Relaxed structures: I4/mmm La2O2Te(101) on Fm-3m HfO2(111)

3 cells of La2O2Te(101) on 8 of HfO2(111), with [1-1-1] along [10-1]; the film is strained by +4.4% and −0.4% in the plane and −0.9% along its normal. The learned potential PET-MAD placed the film on the substrate, for up to three pairs of terminations. DFT then relaxed up to 6 Å on each side of the interface, with the rest of the substrate held and the rest of the film rigid, and the same atoms of each slab alone.

The interface (56 Hf, 30 La, 142 O and 15 Te atoms), relaxed in r2SCAN+rVV10:
243
Lattice="-7.1247 0 0 3.5624 -12.3404 0 0 0 53.76" pbc="T T F"
O -3.56 -10.284 7.268
O 0.002 -10.284 7.268
O -1.779 -7.199 7.268
O 1.783 -7.199 7.268
O -3.56 -4.114 7.268
O 0.002 -4.114 7.268
O -5.342 -1.029 7.268
O -1.779 -1.029 7.268
Hf -1.784 -9.261 8.067
Hf 1.778 -9.261 8.067
Hf -3.565 -6.176 8.067
Hf -0.003 -6.176 8.067
Hf -5.346 -3.091 8.067
Hf -1.784 -3.091 8.067
Hf -3.565 -0.006 8.067
Hf -0.003 -0.006 8.067
O -1.78 -11.314 8.8
O 1.782 -11.314 8.8
O -3.561 -8.229 8.8
O 0.001 -8.229 8.8
O -5.343 -5.144 8.8
O -1.78 -5.144 8.8
O -3.561 -2.058 8.8
O 0.001 -2.058 8.8
O -1.781 -9.257 10.201
O 1.781 -9.257 10.201
O -3.562 -6.172 10.201
O 0 -6.172 10.201
O -5.343 -3.087 10.201
O -1.781 -3.087 10.201
O -3.562 -0.002 10.201
O 0 -0.002 10.201
Hf -1.787 -11.314 10.943
Hf 1.775 -11.314 10.943
Hf -3.568 -8.229 10.943
Hf -0.006 -8.229 10.943
Hf -5.35 -5.144 10.943
Hf -1.787 -5.144 10.943
Hf -3.568 -2.059 10.943
Hf -0.006 -2.059 10.943
O -3.563 -10.285 11.671
O 0 -10.285 11.671
O -1.781 -7.2 11.671
O 1.781 -7.2 11.671
O -3.563 -4.115 11.671
O 0 -4.115 11.671
O -5.344 -1.03 11.671
O -1.782 -1.03 11.671
O -1.781 -11.312 13.138
O 1.781 -11.312 13.138
O -3.562 -8.227 13.138
O 0 -8.227 13.138
O -5.343 -5.142 13.138
O -1.781 -5.142 13.138
O -3.562 -2.057 13.138
O 0 -2.057 13.138
Hf -3.562 -10.284 13.865
Hf 0 -10.284 13.865
Hf -1.781 -7.199 13.865
Hf 1.781 -7.199 13.865
Hf -3.562 -4.114 13.865
Hf 0 -4.114 13.865
Hf -5.343 -1.028 13.865
Hf -1.781 -1.028 13.865
O -1.781 -9.255 14.592
O 1.781 -9.255 14.592
O -3.562 -6.17 14.592
O 0 -6.17 14.592
O -5.343 -3.085 14.592
O -1.781 -3.085 14.592
O -3.562 0 14.592
O 0 0 14.592
O -3.562 -10.284 16.047
O 0 -10.284 16.047
O -1.781 -7.199 16.047
O 1.781 -7.199 16.047
O -3.562 -4.114 16.047
O 0 -4.114 16.047
O -5.343 -1.028 16.047
O -1.781 -1.028 16.047
Hf -1.781 -9.255 16.774
Hf 1.781 -9.255 16.774
Hf -3.562 -6.17 16.774
Hf 0 -6.17 16.774
Hf -5.343 -3.085 16.774
Hf -1.781 -3.085 16.774
Hf -3.562 0 16.774
Hf 0 0 16.774
O -1.781 -11.312 17.501
O 1.781 -11.312 17.501
O -3.562 -8.227 17.501
O 0 -8.227 17.501
O -5.343 -5.142 17.501
O -1.781 -5.142 17.501
O -3.562 -2.057 17.501
O 0 -2.057 17.501
O -1.781 -9.255 18.956
O 1.781 -9.255 18.956
O -3.562 -6.17 18.956
O 0 -6.17 18.956
O -5.343 -3.085 18.956
O -1.781 -3.085 18.956
O -3.562 0 18.956
O 0 0 18.956
Hf -1.781 -11.312 19.683
Hf 1.781 -11.312 19.683
Hf -3.562 -8.227 19.683
Hf 0 -8.227 19.683
Hf -5.343 -5.142 19.683
Hf -1.781 -5.142 19.683
Hf -3.562 -2.057 19.683
Hf 0 -2.057 19.683
O -3.562 -10.284 20.41
O 0 -10.284 20.41
O -1.781 -7.199 20.41
O 1.781 -7.199 20.41
O -3.562 -4.114 20.41
O 0 -4.114 20.41
O -5.343 -1.028 20.41
O -1.781 -1.028 20.41
O -3.553 -8.273 21.847
O 0.001 -2.096 21.803
O 1.88 -11.27 21.908
O -0.05 -8.269 21.854
O -5.349 -5.046 21.914
O -3.529 -2.159 21.85
O -1.851 -11.281 21.952
O -1.807 -5.025 21.962
Hf -1.763 -1.012 22.537
Hf -3.579 -10.243 22.623
Hf -1.791 -7.215 22.579
Hf 1.74 -7.206 22.607
Hf -3.596 -4.107 22.592
Hf -0.01 -4.027 22.62
Hf 0.012 -10.334 22.678
Hf -5.258 -0.989 22.66
O -3.494 -0.061 23.087
O -0.015 -6.195 23.239
O 1.756 -9.166 23.347
O -3.615 -6.251 23.3
O -1.821 -9.214 23.423
O -5.359 -2.973 23.419
O 0.017 -0.239 23.464
O -1.716 -2.821 23.576
O 0.018 -10.385 24.728
O -1.787 -7.085 24.71
O -3.51 -4.178 24.679
O 0.019 -4.189 24.725
O -3.731 -10.431 24.765
O 1.698 -7.097 24.795
O -5.098 -0.86 24.924
Hf -3.542 -6.152 25.444
Hf -0.087 -6.14 25.37
O -1.755 -0.782 25.409
Hf -1.844 -9.226 25.497
Hf 1.731 -9.185 25.509
Hf -5.277 -3.167 25.491
Hf -6.887 -0.058 25.529
Hf -1.776 -3.046 25.657
O -3.559 -8.198 26.144
Hf 0.112 -12.194 26.161
O -0.133 -8.236 26.294
O -1.774 -5.103 26.311
O 0.217 -2.143 26.297
O -1.858 -11.051 26.425
O -5.335 -5.127 26.382
O -3.609 -2.413 26.491
O 1.409 -10.649 26.801
O -3.612 -0.089 28.07
La -0.02 -9.909 28.728
La -4.886 -1.982 28.827
La 1.174 -5.938 28.866
O 1.523 -8.244 29.035
O -4.463 -4.197 29.143
Te -0.623 -3.2 29.942
Te -2.932 -11.504 29.996
Te -1.758 -7.306 29.951
O 0.69 -10.4 30.855
O -3.995 -1.968 30.912
O -5.229 -6.195 30.998
La 2.38 -8.564 31.153
La -3.548 -4.449 31.213
La -2.327 -0.327 31.335
La -0.96 -9.807 32.534
La 0.217 -5.708 32.561
La -5.709 -1.579 32.552
O -0.435 -12.181 32.881
O 0.71 -8.103 32.855
O -5.226 -3.929 32.866
Te 3.095 -11.062 33.85
Te -2.842 -6.949 33.85
Te -1.655 -2.835 33.85
O -0.444 -9.952 34.828
O 0.743 -5.839 34.828
O -5.194 -1.725 34.828
La 0.015 -12.324 35.177
La 1.202 -8.211 35.177
La -4.735 -4.098 35.177
La -2.114 -9.44 36.414
La -0.927 -5.326 36.414
La 0.26 -1.213 36.414
O -1.661 -11.818 36.762
O -0.474 -7.704 36.762
O 0.713 -3.591 36.762
Te 1.918 -10.691 37.738
Te -4.019 -6.578 37.738
Te -2.831 -2.465 37.738
O -1.621 -9.582 38.716
O -0.434 -5.468 38.716
O -6.371 -1.355 38.716
La -1.162 -11.954 39.066
La 0.025 -7.84 39.066
La -5.912 -3.727 39.066
La -3.291 -9.069 40.303
La -2.104 -4.956 40.303
La -0.916 -0.842 40.303
O -2.838 -11.447 40.651
O -1.651 -7.334 40.651
O -0.463 -3.22 40.651
Te 0.741 -10.321 41.627
Te -5.196 -6.207 41.627
Te -4.008 -2.094 41.627
O -2.777 -9.225 42.591
O -1.59 -5.111 42.591
O -0.402 -0.998 42.591
La -2.266 -11.608 42.877
La -1.078 -7.495 42.877
La 0.109 -3.381 42.877
La -4.434 -8.74 44.255
La -3.246 -4.626 44.255
La -2.059 -0.513 44.255
O 3.181 -11.115 44.487
O -2.756 -7.001 44.487
O -1.569 -2.888 44.487
Te -0.306 -9.995 45.561
Te 0.881 -5.881 45.561
Te -5.056 -1.768 45.561
O -3.561 -8.998 46.412
O -2.374 -4.884 46.412
O -1.187 -0.771 46.412
La -3.253 -11.314 46.57
La -2.066 -7.201 46.57
La -0.878 -3.087 46.57

The strained slab of I4/mmm La2O2Te(101) alone (30 La, 30 O and 15 Te atoms), relaxed in r2SCAN+rVV10:
75
Lattice="-7.1247 0 0 3.5624 -12.3404 0 0 0 30.72" pbc="T T F"
La -0.13 -10.02 6.504
La 1.057 -5.907 6.504
La -4.88 -1.793 6.504
O 0.174 -12.337 6.638
O 1.361 -8.224 6.638
O -4.576 -4.11 6.638
Te -3.037 -11.352 7.553
Te -1.85 -7.238 7.553
Te -0.663 -3.124 7.553
O 0.582 -10.23 8.578
O -5.356 -6.117 8.578
O -4.168 -2.003 8.578
La 2.259 -8.487 8.795
La -3.679 -4.374 8.796
La -2.491 -0.261 8.795
La -1.096 -9.742 10.196
La 0.091 -5.629 10.196
La -5.846 -1.515 10.196
O -0.582 -12.121 10.495
O 0.606 -8.007 10.495
O -5.332 -3.894 10.495
Te 3.001 -11.01 11.467
Te -2.937 -6.897 11.467
Te -1.749 -2.783 11.467
O -0.539 -9.9 12.446
O 0.649 -5.787 12.446
O -5.289 -1.673 12.446
La -0.08 -12.273 12.795
La 1.108 -8.159 12.795
La -4.83 -4.046 12.795
La -2.209 -9.388 14.032
La -1.022 -5.274 14.032
La 0.166 -1.161 14.032
O -1.756 -11.766 14.38
O -0.569 -7.652 14.38
O 0.619 -3.539 14.38
Te 1.824 -10.639 15.356
Te -4.113 -6.526 15.356
Te -2.926 -2.413 15.356
O -1.716 -9.53 16.334
O -0.528 -5.416 16.334
O -6.465 -1.303 16.334
La -1.257 -11.902 16.684
La -0.069 -7.788 16.684
La -6.006 -3.675 16.684
La -3.386 -9.017 17.921
La -2.198 -4.904 17.921
La -1.011 -0.79 17.921
O -2.933 -11.395 18.269
O -1.746 -7.282 18.269
O -0.558 -3.168 18.269
Te 0.647 -10.269 19.245
Te -5.29 -6.155 19.245
Te -4.103 -2.042 19.245
O -2.872 -9.173 20.209
O -1.684 -5.059 20.209
O -0.497 -0.946 20.209
La -2.36 -11.556 20.495
La -1.173 -7.443 20.495
La 0.015 -3.329 20.495
La -4.528 -8.688 21.873
La -3.341 -4.574 21.873
La -2.153 -0.461 21.873
O 3.087 -11.063 22.105
O -2.851 -6.949 22.105
O -1.663 -2.836 22.105
Te -0.401 -9.943 23.179
Te 0.787 -5.829 23.179
Te -5.151 -1.716 23.179
O -3.656 -8.946 24.03
O -2.469 -4.832 24.03
O -1.281 -0.719 24.03
La -3.348 -11.262 24.188
La -2.16 -7.149 24.188
La -0.973 -3.035 24.188
